Relaxed structures from a DFT study of NEt3 adsorbed on bare TiN(100)

They can include metastable forms and reference structures, such as a clean host or a free molecule. Learned potentials proposed many of the starting structures, and made any amorphous part.

A slab (C6H15N53Ti52), relaxed in r2SCAN+rVV10 with the first 52 atoms held:
126
Lattice="10.77 0 0 0 10.77 0 0 0 27" pbc="T T F"
N 0 0 5
Ti 2.071 0.414 5
N 4.142 0.828 5
Ti 6.213 1.243 5
N 8.285 1.657 5
Ti 10.356 2.071 5
N 1.657 2.485 5
Ti 3.728 2.9 5
N 5.799 3.314 5
Ti 7.87 3.728 5
N 9.941 4.142 5
Ti 1.243 4.557 5
N 3.314 4.971 5
Ti 5.385 5.385 5
N 7.456 5.799 5
Ti 9.527 6.213 5
N 0.828 6.628 5
Ti 2.9 7.042 5
N 4.971 7.456 5
Ti 7.042 7.87 5
N 9.113 8.285 5
Ti 0.414 8.699 5
N 2.485 9.113 5
Ti 4.557 9.527 5
N 6.628 9.941 5
Ti 8.699 10.356 5
Ti 0 0 7.112
N 2.071 0.414 7.112
Ti 4.142 0.828 7.112
N 6.213 1.243 7.112
Ti 8.285 1.657 7.112
N 10.356 2.071 7.112
Ti 1.657 2.485 7.112
N 3.728 2.9 7.112
Ti 5.799 3.314 7.112
N 7.87 3.728 7.112
Ti 9.941 4.142 7.112
N 1.243 4.557 7.112
Ti 3.314 4.971 7.112
N 5.385 5.385 7.112
Ti 7.456 5.799 7.112
N 9.527 6.213 7.112
Ti 0.828 6.628 7.112
N 2.9 7.042 7.112
Ti 4.971 7.456 7.112
N 7.042 7.87 7.112
Ti 9.113 8.285 7.112
N 0.414 8.699 7.112
Ti 2.485 9.113 7.112
N 4.557 9.527 7.112
Ti 6.628 9.941 7.112
N 8.699 10.356 7.112
N -0.001 -0.001 9.237
Ti 2.072 0.414 9.22
N 4.144 0.828 9.238
Ti 6.215 1.243 9.222
N 8.286 1.655 9.239
Ti 10.356 2.07 9.218
N 1.656 2.486 9.238
Ti 3.728 2.9 9.22
N 5.8 3.314 9.239
Ti 7.87 3.734 9.222
N 9.94 4.145 9.239
Ti 1.241 4.556 9.22
N 3.314 4.971 9.238
Ti 5.388 5.386 9.224
N 7.457 5.8 9.232
Ti 9.521 6.228 9.236
N 0.825 6.627 9.235
Ti 2.896 7.042 9.217
N 4.973 7.457 9.236
Ti 7.058 7.87 9.233
Ti 0.397 8.696 9.228
N 2.483 9.113 9.235
Ti 4.561 9.528 9.221
N 6.63 9.941 9.236
Ti 8.701 10.339 9.231
N 9.113 8.284 9.258
Ti 0.004 0.005 11.224
Ti 4.142 0.827 11.229
Ti 8.285 1.663 11.226
Ti 1.657 2.487 11.229
Ti 5.799 3.312 11.229
Ti 9.943 4.139 11.227
Ti 3.314 4.972 11.229
Ti 7.457 5.791 11.232
Ti 0.832 6.623 11.222
Ti 4.96 7.457 11.22
Ti 2.489 9.116 11.221
Ti 6.625 9.945 11.227
Ti 9.115 8.283 11.335
N 2.072 0.415 11.387
N 6.213 1.244 11.388
N 10.358 2.072 11.386
N 3.728 2.9 11.384
N 7.871 3.725 11.388
N 1.244 4.555 11.385
N 5.38 5.384 11.383
N 9.531 6.206 11.387
N 2.897 7.042 11.385
N 7.031 7.872 11.357
N 0.42 8.705 11.358
N 4.556 9.527 11.388
N 8.701 10.365 11.376
H 7.189 6.598 13.357
H 0.947 7.812 13.578
H 6.969 8.725 13.735
H 10.338 9.978 13.821
H 7.976 10.163 13.801
N 9.015 8.376 13.944
H 9.753 6.441 14.1
H 7.774 5.222 14.33
C 7.627 6.303 14.316
C 7.81 9.184 14.261
C 8.946 7.022 14.548
C 0.722 8.298 14.528
C 10.205 9.098 14.461
H 1.548 8.98 14.742
H 6.872 6.55 15.064
H 0.702 7.544 15.316
H 9.996 9.475 15.471
H 9.146 7.08 15.629
C 7.442 9.364 15.732
H 6.497 9.909 15.782
H 7.298 8.413 16.245
H 8.178 9.942 16.29

A slab (C6H15N53Ti52), relaxed in r2SCAN+rVV10 with the first 52 atoms held:
126
Lattice="10.77 0 0 0 10.77 0 0 0 27" pbc="T T F"
N 0 0 5
Ti 2.071 0.414 5
N 4.142 0.828 5
Ti 6.213 1.243 5
N 8.285 1.657 5
Ti 10.356 2.071 5
N 1.657 2.485 5
Ti 3.728 2.9 5
N 5.799 3.314 5
Ti 7.87 3.728 5
N 9.941 4.142 5
Ti 1.243 4.557 5
N 3.314 4.971 5
Ti 5.385 5.385 5
N 7.456 5.799 5
Ti 9.527 6.213 5
N 0.828 6.628 5
Ti 2.9 7.042 5
N 4.971 7.456 5
Ti 7.042 7.87 5
N 9.113 8.285 5
Ti 0.414 8.699 5
N 2.485 9.113 5
Ti 4.557 9.527 5
N 6.628 9.941 5
Ti 8.699 10.356 5
Ti 0 0 7.112
N 2.071 0.414 7.112
Ti 4.142 0.828 7.112
N 6.213 1.243 7.112
Ti 8.285 1.657 7.112
N 10.356 2.071 7.112
Ti 1.657 2.485 7.112
N 3.728 2.9 7.112
Ti 5.799 3.314 7.112
N 7.87 3.728 7.112
Ti 9.941 4.142 7.112
N 1.243 4.557 7.112
Ti 3.314 4.971 7.112
N 5.385 5.385 7.112
Ti 7.456 5.799 7.112
N 9.527 6.213 7.112
Ti 0.828 6.628 7.112
N 2.9 7.042 7.112
Ti 4.971 7.456 7.112
N 7.042 7.87 7.112
Ti 9.113 8.285 7.112
N 0.414 8.699 7.112
Ti 2.485 9.113 7.112
N 4.557 9.527 7.112
Ti 6.628 9.941 7.112
N 8.699 10.356 7.112
Ti 2.072 0.414 9.219
N 4.143 0.828 9.237
Ti 6.214 1.244 9.219
N 8.286 1.656 9.236
Ti 10.356 2.069 9.218
N 1.656 2.486 9.238
Ti 3.728 2.9 9.22
N 5.8 3.315 9.238
Ti 7.869 3.736 9.224
N 9.941 4.145 9.238
Ti 1.241 4.557 9.22
N 3.314 4.972 9.239
Ti 5.39 5.387 9.225
N 7.457 5.8 9.23
Ti 9.52 6.227 9.236
N 0.825 6.627 9.234
Ti 2.897 7.042 9.218
N 4.974 7.457 9.237
Ti 7.058 7.867 9.237
Ti 0.398 8.695 9.231
N 2.483 9.113 9.236
Ti 4.56 9.528 9.22
N 6.63 9.94 9.237
Ti 8.701 10.339 9.23
N -0.001 10.768 9.239
N 9.113 8.283 9.262
Ti 0.004 0.005 11.226
Ti 4.142 0.828 11.228
Ti 8.284 1.664 11.221
Ti 1.657 2.487 11.229
Ti 5.798 3.311 11.228
Ti 9.945 4.136 11.224
Ti 3.314 4.972 11.229
Ti 7.457 5.791 11.237
Ti 0.832 6.624 11.222
Ti 4.961 7.458 11.223
Ti 2.489 9.116 11.222
Ti 6.622 9.946 11.224
Ti 9.114 8.282 11.337
N 2.073 0.416 11.386
N 6.214 1.244 11.384
N 10.357 2.071 11.386
N 3.728 2.9 11.384
N 7.871 3.724 11.385
N 1.244 4.555 11.386
N 5.38 5.384 11.381
N 9.532 6.205 11.374
N 2.899 7.043 11.383
N 7.031 7.876 11.373
N 0.42 8.706 11.367
N 4.555 9.529 11.387
N 8.7 10.363 11.368
H 7.183 6.53 13.331
H 1.011 7.713 13.526
H 8.233 10.751 13.616
H 7.817 5.003 14.02
H 9.8 6.221 13.952
H 7.014 8.531 14.027
N 9.071 8.171 14.06
C 7.675 6.071 14.196
H 10.425 9.758 14.185
C 9.008 6.75 14.48
C 0.791 7.979 14.56
C 7.876 8.864 14.609
C 7.932 10.383 14.597
C 10.28 8.786 14.663
H 6.938 0.006 14.821
H 1.621 8.596 14.911
H 6.961 6.184 15.014
H 0.773 7.075 15.167
H 8.62 0.011 15.343
H 9.219 6.687 15.561
H 7.721 8.523 15.648
H 10.081 8.978 15.731

The free adsorbate (C6H15N), relaxed in r2SCAN+rVV10:
22
C6H15N
C 2.246 -1.119 -0.643
C 1.53 0.144 -0.197
N 0.112 0.167 -0.541
C -0.642 -0.969 -0.013
C -0.726 -1.085 1.51
C -0.459 1.464 -0.197
C -1.904 1.63 -0.634
H 1.954 -1.991 -0.055
H 3.323 -0.994 -0.525
H 2.036 -1.329 -1.693
H 1.694 0.298 0.885
H 1.983 1.005 -0.696
H -0.199 -1.878 -0.423
H -1.649 -0.917 -0.429
H 0.261 -1.188 1.965
H -1.31 -1.965 1.785
H -1.211 -0.215 1.957
H 0.154 2.217 -0.7
H -0.375 1.678 0.885
H -2.208 2.671 -0.516
H -2.589 1.023 -0.04
H -2.022 1.353 -1.683

A slab (C6H15N53Ti52), relaxed in rev-vdW-DF2 with the first 52 atoms held:
126
Lattice="10.7851 0 0 0 10.7851 0 0 0 27.0378" pbc="T T F"
N 0 0 5.007
Ti 2.074 0.415 5.007
N 4.148 0.829 5.007
Ti 6.222 1.245 5.007
N 8.297 1.659 5.007
Ti 10.37 2.074 5.007
N 1.659 2.489 5.007
Ti 3.733 2.904 5.007
N 5.807 3.319 5.007
Ti 7.881 3.733 5.007
N 9.955 4.148 5.007
Ti 1.245 4.563 5.007
N 3.319 4.978 5.007
Ti 5.393 5.393 5.007
N 7.466 5.807 5.007
Ti 9.54 6.222 5.007
N 0.829 6.637 5.007
Ti 2.904 7.052 5.007
N 4.978 7.466 5.007
Ti 7.052 7.881 5.007
N 9.126 8.297 5.007
Ti 0.415 8.711 5.007
N 2.489 9.126 5.007
Ti 4.563 9.54 5.007
N 6.637 9.955 5.007
Ti 8.711 10.37 5.007
Ti 0 0 7.122
N 2.074 0.415 7.122
Ti 4.148 0.829 7.122
N 6.222 1.245 7.122
Ti 8.297 1.659 7.122
N 10.37 2.074 7.122
Ti 1.659 2.489 7.122
N 3.733 2.904 7.122
Ti 5.807 3.319 7.122
N 7.881 3.733 7.122
Ti 9.955 4.148 7.122
N 1.245 4.563 7.122
Ti 3.319 4.978 7.122
N 5.393 5.393 7.122
Ti 7.466 5.807 7.122
N 9.54 6.222 7.122
Ti 0.829 6.637 7.122
N 2.904 7.052 7.122
Ti 4.978 7.466 7.122
N 7.052 7.881 7.122
Ti 9.126 8.297 7.122
N 0.415 8.711 7.122
Ti 2.489 9.126 7.122
N 4.563 9.54 7.122
Ti 6.637 9.955 7.122
N 8.711 10.37 7.122
Ti 2.073 0.418 9.232
Ti 6.221 1.245 9.228
Ti 10.37 2.091 9.245
N 1.657 2.49 9.242
Ti 3.726 2.903 9.23
Ti 7.897 3.739 9.244
Ti 1.228 4.557 9.243
Ti 5.399 5.393 9.231
N 7.469 5.807 9.242
Ti 9.541 6.205 9.243
Ti 2.905 7.051 9.227
Ti 7.053 7.878 9.232
Ti 0.415 8.709 9.226
Ti 4.563 9.54 9.229
Ti 8.71 10.373 9.227
N 10.784 0.003 9.25
N 4.148 0.83 9.251
N 8.296 1.661 9.252
N 5.809 3.319 9.251
N 9.955 4.148 9.27
N 3.316 4.977 9.252
N 0.829 6.635 9.252
N 4.978 7.466 9.251
N 9.127 8.293 9.251
N 2.488 9.126 9.252
N 6.637 9.955 9.252
Ti 4.149 0.828 11.242
Ti 8.291 1.651 11.242
Ti 1.668 2.49 11.244
Ti 5.8 3.315 11.237
Ti 3.323 4.981 11.238
Ti 7.463 5.815 11.244
Ti 0.834 6.644 11.239
Ti 4.975 7.467 11.242
Ti 9.127 8.302 11.238
Ti 2.488 9.127 11.244
Ti 6.637 9.954 11.244
Ti -0.001 10.778 11.237
Ti 9.953 4.146 11.347
N 2.075 0.412 11.396
N 6.219 1.242 11.4
N 10.366 2.063 11.387
N 3.735 2.904 11.4
N 7.872 3.724 11.387
N 1.252 4.568 11.389
N 5.39 5.393 11.397
N 9.54 6.231 11.388
N 2.905 7.053 11.399
N 7.051 7.885 11.399
N 0.416 8.711 11.399
N 4.562 9.541 11.397
N 8.71 10.369 11.401
H 0.918 2.253 13.388
H 7.523 5.037 13.385
H 1.104 4.904 13.899
H 9.898 6.231 13.896
H 9.629 2.085 14.03
H 8.166 3.059 14.024
N 9.949 4.151 13.985
H 2.374 2.938 14.194
H 7.595 6.648 14.186
C 1.288 2.786 14.282
C 7.872 5.588 14.277
C 9.17 2.984 14.47
C 0.574 4.12 14.462
C 9.377 5.441 14.459
H 1.113 2.095 15.12
H 7.3 5.163 15.115
H 0.611 4.41 15.531
H 9.629 5.588 15.529
C 9.055 2.821 15.987
H 8.46 1.922 16.206
H 10.035 2.695 16.469
H 8.552 3.675 16.462

A slab (C6H15N53Ti52), relaxed in vdW-DF2 with the first 52 atoms held:
126
Lattice="11.0371 0 0 0 11.0371 0 0 0 27.6696" pbc="T T F"
N 0 0 5.124
Ti 2.122 0.424 5.124
N 4.245 0.849 5.124
Ti 6.367 1.274 5.124
N 8.491 1.698 5.124
Ti 10.613 2.122 5.124
N 1.698 2.547 5.124
Ti 3.821 2.972 5.124
N 5.943 3.396 5.124
Ti 8.065 3.821 5.124
N 10.188 4.245 5.124
Ti 1.274 4.67 5.124
N 3.396 5.094 5.124
Ti 5.519 5.519 5.124
N 7.641 5.943 5.124
Ti 9.763 6.367 5.124
N 0.849 6.792 5.124
Ti 2.972 7.217 5.124
N 5.094 7.641 5.124
Ti 7.217 8.065 5.124
N 9.339 8.491 5.124
Ti 0.424 8.915 5.124
N 2.547 9.339 5.124
Ti 4.67 9.763 5.124
N 6.792 10.188 5.124
Ti 8.915 10.613 5.124
Ti 0 0 7.288
N 2.122 0.424 7.288
Ti 4.245 0.849 7.288
N 6.367 1.274 7.288
Ti 8.491 1.698 7.288
N 10.613 2.122 7.288
Ti 1.698 2.547 7.288
N 3.821 2.972 7.288
Ti 5.943 3.396 7.288
N 8.065 3.821 7.288
Ti 10.188 4.245 7.288
N 1.274 4.67 7.288
Ti 3.396 5.094 7.288
N 5.519 5.519 7.288
Ti 7.641 5.943 7.288
N 9.763 6.367 7.288
Ti 0.849 6.792 7.288
N 2.972 7.217 7.288
Ti 5.094 7.641 7.288
N 7.217 8.065 7.288
Ti 9.339 8.491 7.288
N 0.424 8.915 7.288
Ti 2.547 9.339 7.288
N 4.67 9.763 7.288
Ti 6.792 10.188 7.288
N 8.915 10.613 7.288
Ti 2.122 0.426 9.45
Ti 6.366 1.274 9.445
Ti 3.813 2.971 9.447
Ti 5.526 5.519 9.448
Ti 2.973 7.215 9.445
Ti 7.218 8.063 9.45
Ti 0.425 8.911 9.443
Ti 4.67 9.763 9.447
Ti 8.914 10.615 9.444
N 11.036 0.002 9.478
N 4.245 0.849 9.478
N 8.49 1.699 9.479
Ti 10.612 2.142 9.466
N 1.696 2.547 9.468
N 5.945 3.396 9.479
Ti 8.085 3.826 9.466
N 10.188 4.244 9.496
Ti 1.253 4.664 9.465
N 3.394 5.093 9.48
N 7.643 5.942 9.468
Ti 9.765 6.347 9.466
N 0.848 6.79 9.48
N 5.094 7.64 9.478
N 9.34 8.487 9.479
N 2.546 9.339 9.479
N 6.793 10.187 9.479
Ti 4.249 0.846 11.513
Ti 8.483 1.688 11.511
Ti 1.709 2.545 11.507
Ti 5.937 3.392 11.508
Ti 3.4 5.096 11.509
Ti 7.635 5.951 11.508
Ti 0.854 6.799 11.511
Ti 5.089 7.641 11.513
Ti 9.341 8.494 11.51
Ti 2.546 9.341 11.514
Ti 6.793 10.184 11.515
Ti 11.035 11.031 11.507
N 10.609 2.11 11.646
N 8.056 3.811 11.647
Ti 10.186 4.239 11.616
N 2.124 0.421 11.651
N 6.365 1.27 11.655
N 3.822 2.971 11.655
N 1.282 4.673 11.651
N 5.517 5.519 11.652
N 9.763 6.376 11.652
N 2.973 7.218 11.654
N 7.216 8.067 11.654
N 0.426 8.915 11.655
N 4.669 9.763 11.652
N 8.914 10.61 11.655
H 1.069 2.372 13.809
H 7.729 5.27 13.813
H 1.099 4.965 14.348
N 10.182 4.219 14.45
H 10.1 6.308 14.355
H 9.862 2.145 14.471
H 8.404 3.106 14.475
C 1.309 2.854 14.761
H 2.388 3.016 14.81
C 8.078 5.67 14.769
H 7.802 6.725 14.83
C 9.398 3.027 14.918
C 0.577 4.194 14.921
C 9.598 5.524 14.926
H 1.041 2.136 15.539
H 7.525 5.133 15.543
H 0.625 4.492 15.979
H 9.855 5.682 15.985
C 9.271 2.826 16.445
H 8.68 1.927 16.636
H 10.242 2.692 16.926
H 8.767 3.663 16.931
